Relaxed structures from a DFT study of atomic P on the ferromagnetic Co(0001) surface; 2.1 P atoms/nm²

They can include metastable forms, forms that only their symmetry keeps from distorting, and reference structures, such as a clean host or a free molecule. Many lattices were held, and may come from another functional. Learned potentials proposed many of the starting structures, and made any amorphous part.

A slab (54 Co and 1 P atoms, net moment 83.8 μB), relaxed in rev-vdW-DF2 with the first 18 atoms held:
55
Lattice="7.4199 0 0 -3.7099 6.4258 0 0 0 23.5" pbc="T T F"
Co 0 1.428 5.5
Co 2.473 1.428 5.5
Co 4.947 1.428 5.5
Co -1.237 3.57 5.5
Co 1.237 3.57 5.5
Co 3.71 3.57 5.5
Co -2.473 5.712 5.5
Co 0 5.712 5.5
Co 2.473 5.712 5.5
Co 1.237 0.714 7.497
Co 3.71 0.714 7.497
Co 6.183 0.714 7.497
Co 0 2.856 7.497
Co 2.473 2.856 7.497
Co 4.947 2.856 7.497
Co -1.237 4.998 7.497
Co 1.237 4.998 7.497
Co 3.71 4.998 7.497
Co 0 1.428 9.511
Co 2.474 1.429 9.515
Co 4.946 1.429 9.515
Co -1.238 3.57 9.515
Co 1.238 3.57 9.515
Co 3.71 3.57 9.525
Co -2.474 5.711 9.515
Co 0 5.712 9.515
Co 2.474 5.711 9.515
Co 1.238 0.713 11.49
Co 3.71 0.711 11.494
Co 6.182 0.713 11.49
Co 0 2.857 11.49
Co 2.474 2.856 11.499
Co 4.946 2.856 11.499
Co -1.234 4.999 11.494
Co 1.234 4.999 11.494
Co 3.71 4.998 11.499
Co 0 1.427 13.505
Co 2.48 1.423 13.508
Co 4.94 1.423 13.508
Co -1.236 3.578 13.508
Co 1.236 3.578 13.508
Co 3.71 3.57 13.526
Co -2.466 5.708 13.508
Co 0 5.712 13.538
Co 2.466 5.708 13.508
Co 1.237 0.713 15.444
Co 6.183 0.714 15.444
Co 0 2.856 15.444
Co 3.71 0.713 15.467
Co 2.417 2.823 15.48
Co 5.002 2.823 15.48
Co -1.236 4.998 15.468
Co 1.236 4.998 15.468
Co 3.71 5.062 15.479
P 3.709 3.571 17.052

A slab (54 Co and 1 P atoms, net moment 84.1 μB), relaxed in rev-vdW-DF2 with the first 18 atoms held:
55
Lattice="7.4199 0 0 -3.7099 6.4258 0 0 0 23.5" pbc="T T F"
Co 0 1.428 5.5
Co 2.473 1.428 5.5
Co 4.947 1.428 5.5
Co -1.237 3.57 5.5
Co 1.237 3.57 5.5
Co 3.71 3.57 5.5
Co -2.473 5.712 5.5
Co 0 5.712 5.5
Co 2.473 5.712 5.5
Co 1.237 0.714 7.497
Co 3.71 0.714 7.497
Co 6.183 0.714 7.497
Co 0 2.856 7.497
Co 2.473 2.856 7.497
Co 4.947 2.856 7.497
Co -1.237 4.998 7.497
Co 1.237 4.998 7.497
Co 3.71 4.998 7.497
Co 0.001 1.428 9.515
Co 2.473 1.428 9.515
Co 4.947 1.426 9.513
Co -1.236 3.569 9.515
Co 1.237 3.57 9.515
Co 3.709 3.569 9.515
Co -2.473 5.713 9.514
Co 0.002 5.713 9.513
Co 2.472 5.713 9.513
Co 1.237 0.714 11.495
Co 3.707 0.716 11.497
Co 6.187 0.716 11.497
Co 0.001 2.856 11.495
Co 2.473 2.856 11.495
Co 4.947 2.852 11.49
Co -1.233 5 11.49
Co 1.237 4.994 11.497
Co 3.707 5 11.49
Co 0.003 1.429 13.527
Co 2.471 1.43 13.526
Co 4.947 1.427 13.513
Co -1.241 3.572 13.492
Co 1.237 3.567 13.526
Co 3.714 3.572 13.492
Co -2.473 5.707 13.492
Co 0 5.712 13.513
Co 2.473 5.712 13.513
Co 4.947 2.858 15.441
Co -1.238 4.997 15.441
Co 3.712 4.997 15.441
Co 1.237 0.682 15.49
Co 3.716 0.711 15.464
Co 6.178 0.711 15.464
Co -0.027 2.872 15.49
Co 2.501 2.872 15.49
Co 1.237 5.004 15.464
P 1.238 2.141 17.104

A slab (54 Co and 1 P atoms, net moment 84.3 μB), relaxed in rev-vdW-DF2 with the first 18 atoms held:
55
Lattice="7.4199 0 0 -3.7099 6.4258 0 0 0 23.5" pbc="T T F"
Co 0 1.428 5.5
Co 2.473 1.428 5.5
Co 4.947 1.428 5.5
Co -1.237 3.57 5.5
Co 1.237 3.57 5.5
Co 3.71 3.57 5.5
Co -2.473 5.712 5.5
Co 0 5.712 5.5
Co 2.473 5.712 5.5
Co 1.237 0.714 7.497
Co 3.71 0.714 7.497
Co 6.183 0.714 7.497
Co 0 2.856 7.497
Co 2.473 2.856 7.497
Co 4.947 2.856 7.497
Co -1.237 4.998 7.497
Co 1.237 4.998 7.497
Co 3.71 4.998 7.497
Co 0.002 1.43 9.516
Co 2.474 1.428 9.516
Co 4.947 1.428 9.512
Co -1.233 3.571 9.515
Co 1.239 3.569 9.522
Co 3.71 3.57 9.516
Co -2.472 5.711 9.51
Co 0.001 5.708 9.515
Co 2.472 5.709 9.516
Co 1.236 0.708 11.494
Co 3.711 0.711 11.486
Co 6.186 0.712 11.49
Co 0.002 2.859 11.505
Co 2.475 2.855 11.497
Co 4.951 2.857 11.487
Co -1.243 5.001 11.495
Co 1.235 4.995 11.505
Co 3.715 5.002 11.494
Co -0.004 1.428 13.509
Co 2.461 1.413 13.478
Co 4.952 1.424 13.493
Co -1.241 3.585 13.498
Co 1.24 3.568 13.524
Co 3.716 3.587 13.48
Co -2.489 5.719 13.542
Co -0.017 5.708 13.497
Co 2.471 5.714 13.509
P 2.741 2.698 15.364
Co 1.225 0.713 15.502
Co 3.747 0.664 15.459
Co 6.192 0.71 15.463
Co -0.068 2.849 15.48
Co 5.01 2.849 15.46
Co -1.255 5.007 15.465
Co 3.702 5.005 15.504
Co 1.205 5.066 15.477
Co 1.54 3.411 16.94

A slab (54 Co and 1 P atoms, net moment 85.8 μB), relaxed in rev-vdW-DF2 with the first 18 atoms held:
55
Lattice="7.4199 0 0 -3.7099 6.4258 0 0 0 23.5" pbc="T T F"
Co 0 1.428 5.5
Co 2.473 1.428 5.5
Co 4.947 1.428 5.5
Co -1.237 3.57 5.5
Co 1.237 3.57 5.5
Co 3.71 3.57 5.5
Co -2.473 5.712 5.5
Co 0 5.712 5.5
Co 2.473 5.712 5.5
Co 1.237 0.714 7.497
Co 3.71 0.714 7.497
Co 6.183 0.714 7.497
Co 0 2.856 7.497
Co 2.473 2.856 7.497
Co 4.947 2.856 7.497
Co -1.237 4.998 7.497
Co 1.237 4.998 7.497
Co 3.71 4.998 7.497
Co 0.001 1.43 9.515
Co 2.47 1.431 9.513
Co 4.948 1.43 9.51
Co -1.235 3.572 9.521
Co 1.235 3.571 9.513
Co 3.709 3.574 9.516
Co -2.473 5.711 9.514
Co 0 5.709 9.516
Co 2.475 5.71 9.513
Co 1.24 0.718 11.487
Co 3.716 0.72 11.481
Co 6.176 0.713 11.49
Co 0.006 2.858 11.497
Co 2.474 2.86 11.492
Co 4.943 2.851 11.492
Co -1.233 5 11.495
Co 1.245 4.998 11.489
Co 3.706 4.999 11.495
P -2.503 5.723 13.416
Co -0.022 1.43 13.502
Co 2.49 1.446 13.506
Co 4.948 1.426 13.522
Co -1.234 3.541 13.506
Co 1.236 3.577 13.515
Co 3.708 3.561 13.526
Co 0.036 5.721 13.489
Co 2.457 5.714 13.548
Co 1.214 0.73 15.437
Co -1.329 5.083 15.372
Co 3.698 0.725 15.458
Co 6.153 0.72 15.488
Co 0.021 2.829 15.488
Co 4.898 2.831 15.51
Co 2.451 2.85 15.475
Co 1.185 4.992 15.509
Co 3.657 4.991 15.517
Co -1.198 3.743 17.118

A slab (54 Co and 1 P atoms, net moment 85.3 μB), relaxed in rev-vdW-DF2 with the first 18 atoms held:
55
Lattice="7.4199 0 0 -3.7099 6.4258 0 0 0 23.5" pbc="T T F"
Co 0 1.428 5.5
Co 2.473 1.428 5.5
Co 4.947 1.428 5.5
Co -1.237 3.57 5.5
Co 1.237 3.57 5.5
Co 3.71 3.57 5.5
Co -2.473 5.712 5.5
Co 0 5.712 5.5
Co 2.473 5.712 5.5
Co 1.237 0.714 7.497
Co 3.71 0.714 7.497
Co 6.183 0.714 7.497
Co 0 2.856 7.497
Co 2.473 2.856 7.497
Co 4.947 2.856 7.497
Co -1.237 4.998 7.497
Co 1.237 4.998 7.497
Co 3.71 4.998 7.497
Co -0.002 1.427 9.496
Co 2.472 1.427 9.513
Co 4.946 1.425 9.501
Co -1.236 3.576 9.505
Co 1.234 3.569 9.513
Co 3.707 3.568 9.509
Co -2.468 5.709 9.505
Co -0.007 5.708 9.51
Co 2.47 5.714 9.501
Co 1.242 0.709 11.494
Co 3.693 0.709 11.498
P 6.19 0.72 11.468
Co -0.002 2.864 11.494
Co 2.472 2.856 11.484
Co 4.945 2.871 11.487
Co -1.239 4.997 11.493
Co 1.224 4.986 11.498
Co 3.722 4.991 11.486
Co 0.007 1.433 13.543
Co 2.47 1.432 13.501
Co 4.962 1.428 13.495
Co -1.228 3.575 13.513
Co 1.238 3.567 13.501
Co 3.712 3.572 13.496
Co -2.465 5.718 13.512
Co -0.003 5.711 13.529
Co 2.48 5.727 13.496
Co 2.483 2.862 15.446
Co 4.943 2.859 15.436
Co 3.711 4.995 15.436
Co 1.245 0.719 15.477
Co 6.181 0.714 15.484
Co 3.717 0.772 15.465
Co 0.008 2.862 15.478
Co -1.276 4.976 15.489
Co 1.291 4.975 15.465
Co 0.031 5.729 17.151
